Relaxed crystal structures

Ba4Pb3O10 (I4/mmm), relaxed in r2SCAN:
{"group": "I4/mmm", "cell": {"a": 4.308, "c": 30.383}, "sites": [["Pb", "2a", 0, 0, 0], ["Pb", "4e", 0, 0, 0.1415], ["Ba", "4e", 0, 0, 0.4306], ["Ba", "4e", 0, 0, 0.2971], ["O", "4c", 0, 0.5, 0], ["O", "4e", 0, 0, 0.0706], ["O", "8g", 0, 0.5, 0.1401], ["O", "4e", 0, 0, 0.2123]]}

Pt8Pb (I4/mmm), relaxed in r2SCAN:
{"group": "I4/mmm", "cell": {"a": 8.47, "c": 4.029}, "sites": [["Pb", "2a", 0, 0, 0], ["Pt", "8h", 0.3305, 0.3305, 0], ["Pt", "8i", 0.3359, 0, 0]]}

Pt7Pb (I4/mmm), relaxed in r2SCAN:
{"group": "I4/mmm", "cell": {"a": 4.03, "c": 15.953}, "sites": [["Pb", "2a", 0, 0, 0], ["Pt", "2b", 0, 0, 0.5], ["Pt", "8g", 0, 0.5, 0.1284], ["Pt", "4e", 0, 0, 0.2532]]}

Pt9Pb (I4/mmm), relaxed in r2SCAN:
{"group": "I4/mmm", "cell": {"a": 4.01, "c": 39.898}, "sites": [["Pb", "4e", 0, 0, 0.0533], ["Pt", "4c", 0, 0.5, 0], ["Pt", "4e", 0, 0, 0.4477], ["Pt", "8g", 0, 0.5, 0.1052], ["Pt", "4e", 0, 0, 0.1551], ["Pt", "4e", 0, 0, 0.3466], ["Pt", "8g", 0, 0.5, 0.2023], ["Pt", "4e", 0, 0, 0.2494]]}

PdPt8Pb (I4/mmm), relaxed in r2SCAN:
{"group": "I4/mmm", "cell": {"a": 3.988, "c": 40.199}, "sites": [["Pb", "4e", 0, 0, 0.0529], ["Pt", "4c", 0, 0.5, 0], ["Pd", "4e", 0, 0, 0.4476], ["Pt", "8g", 0, 0.5, 0.1051], ["Pt", "4e", 0, 0, 0.1548], ["Pt", "4e", 0, 0, 0.3465], ["Pt", "8g", 0, 0.5, 0.2023], ["Pt", "4e", 0, 0, 0.2495]]}

IrPdPt7Pb (I4/mmm), relaxed in r2SCAN:
{"group": "I4/mmm", "cell": {"a": 3.97, "c": 40.257}, "sites": [["Pb", "4e", 0, 0, 0.0532], ["Pt", "4c", 0, 0.5, 0], ["Pd", "4e", 0, 0, 0.4475], ["Pt", "8g", 0, 0.5, 0.1056], ["Pt", "4e", 0, 0, 0.1557], ["Pt", "4e", 0, 0, 0.3456], ["Pt", "8g", 0, 0.5, 0.2039], ["Ir", "4e", 0, 0, 0.2495]]}

RuPdPt7Pb (I4/mmm), relaxed in r2SCAN:
{"group": "I4/mmm", "cell": {"a": 3.943, "c": 40.601}, "sites": [["Pb", "4e", 0, 0, 0.0534], ["Pt", "4c", 0, 0.5, 0], ["Pd", "4e", 0, 0, 0.4476], ["Pt", "8g", 0, 0.5, 0.1056], ["Pt", "4e", 0, 0, 0.1558], ["Pt", "4e", 0, 0, 0.3455], ["Pt", "8g", 0, 0.5, 0.2047], ["Ru", "4e", 0, 0, 0.2494]]}

Ru2PdPt6Pb (I4/mmm), relaxed in r2SCAN:
{"group": "I4/mmm", "cell": {"a": 3.926, "c": 40.525}, "sites": [["Pb", "4e", 0, 0, 0.0538], ["Pt", "4c", 0, 0.5, 0], ["Pd", "4e", 0, 0, 0.4475], ["Pt", "8g", 0, 0.5, 0.1071], ["Pt", "4e", 0, 0, 0.1579], ["Pt", "4e", 0, 0, 0.3435], ["Ru", "8g", 0, 0.5, 0.2023], ["Pt", "4e", 0, 0, 0.2498]]}

OsPdPt7Pb (I4/mmm), relaxed in r2SCAN:
{"group": "I4/mmm", "cell": {"a": 3.947, "c": 40.61}, "sites": [["Pb", "4e", 0, 0, 0.0533], ["Pt", "4c", 0, 0.5, 0], ["Pd", "4e", 0, 0, 0.4477], ["Pt", "8g", 0, 0.5, 0.1054], ["Pt", "4e", 0, 0, 0.1555], ["Pt", "4e", 0, 0, 0.3457], ["Pt", "8g", 0, 0.5, 0.2046], ["Os", "4e", 0, 0, 0.2494]]}

RePdPt7Pb (I4/mmm), relaxed in r2SCAN:
{"group": "I4/mmm", "cell": {"a": 3.938, "c": 40.893}, "sites": [["Pb", "4e", 0, 0, 0.0531], ["Pt", "4c", 0, 0.5, 0], ["Pd", "4e", 0, 0, 0.448], ["Pt", "8g", 0, 0.5, 0.1049], ["Pt", "4e", 0, 0, 0.1546], ["Pt", "4e", 0, 0, 0.3465], ["Pt", "8g", 0, 0.5, 0.2044], ["Re", "4e", 0, 0, 0.2494]]}
